Relaxed point defects in WCu2Te4 (Pban)

Each is one defect in a periodic cell, named by the atoms that it adds and removes. Nearby atoms may have rearranged, and its site needn't be the most stable one. Unless it was free, the lattice is the bulk crystal's, which may come from another functional.

One Cu vacancy (Cu23Te48W12), relaxed in r2SCAN+rVV10:
83
Lattice="11.5038 0 0 0 11.8765 0 11.5038 11.8765 17.2019" pbc="T T T"
W 5.774 0 0
Cu 8.628 0 0
W 11.481 0 0
Cu 0 5.938 0
W 2.876 5.938 0
Cu 5.752 5.938 0
W 8.628 5.938 0
Te 1.469 1.498 1.385
Te 7.208 1.583 1.443
Te 4.312 4.357 1.421
Te 10.067 4.358 1.423
Te 1.44 7.519 1.421
Te 7.189 7.519 1.423
Te 10.048 10.294 1.443
Te 4.283 10.378 1.385
Cu 2.876 5.938 2.859
Cu 8.628 5.938 2.859
Cu 5.76 11.869 2.856
Cu 11.496 11.884 2.856
Te 7.191 4.368 4.3
Te 12.947 4.361 4.296
Te 4.309 7.516 4.296
Te 10.065 7.509 4.3
Te 7.192 10.304 4.306
Te 12.937 10.311 4.297
Te 4.319 13.442 4.297
Te 10.064 13.449 4.306
Cu 5.75 5.943 5.727
W 8.628 5.938 5.732
Cu 11.505 5.933 5.727
W 14.38 5.938 5.728
W 5.754 11.876 5.733
Cu 8.628 11.876 5.738
W 11.502 11.877 5.733
Cu 14.38 11.876 5.728
Te 7.19 7.513 7.161
Te 12.941 7.51 7.159
Te 10.066 10.302 7.165
Te 15.815 10.304 7.163
Te 12.944 13.449 7.163
Te 7.19 13.451 7.165
Te 10.066 16.24 7.161
Te 15.819 16.243 7.159
Cu 8.628 5.938 8.601
Cu 14.38 5.938 8.601
Cu 5.752 11.876 8.601
Cu 11.504 11.876 8.601
Te 10.066 7.513 10.041
Te 15.819 7.51 10.043
Te 7.19 10.302 10.036
Te 12.944 10.304 10.039
Te 15.815 13.449 10.039
Te 10.066 13.451 10.036
Te 7.19 16.24 10.041
Te 12.941 16.243 10.043
Cu 8.628 11.876 11.463
W 11.502 11.876 11.469
Cu 14.38 11.876 11.474
W 17.258 11.877 11.469
W 8.628 17.815 11.47
Cu 11.505 17.82 11.475
W 14.38 17.815 11.474
Cu 17.254 17.809 11.475
Te 10.064 10.304 12.896
Te 15.822 10.311 12.905
Te 12.937 13.442 12.905
Te 18.695 13.449 12.896
Te 10.065 16.244 12.902
Te 15.813 16.237 12.906
Te 12.947 19.392 12.906
Te 18.694 19.385 12.902
Cu 11.496 11.869 14.346
Cu 17.264 11.884 14.346
Cu 14.38 17.815 14.343
Cu 20.132 17.815 14.343
Te 15.786 13.375 15.817
Te 21.552 13.459 15.759
Te 12.944 16.234 15.781
Te 18.692 16.234 15.779
Te 15.816 19.396 15.781
Te 21.571 19.395 15.779
Te 18.712 22.17 15.759
Te 12.973 22.255 15.817
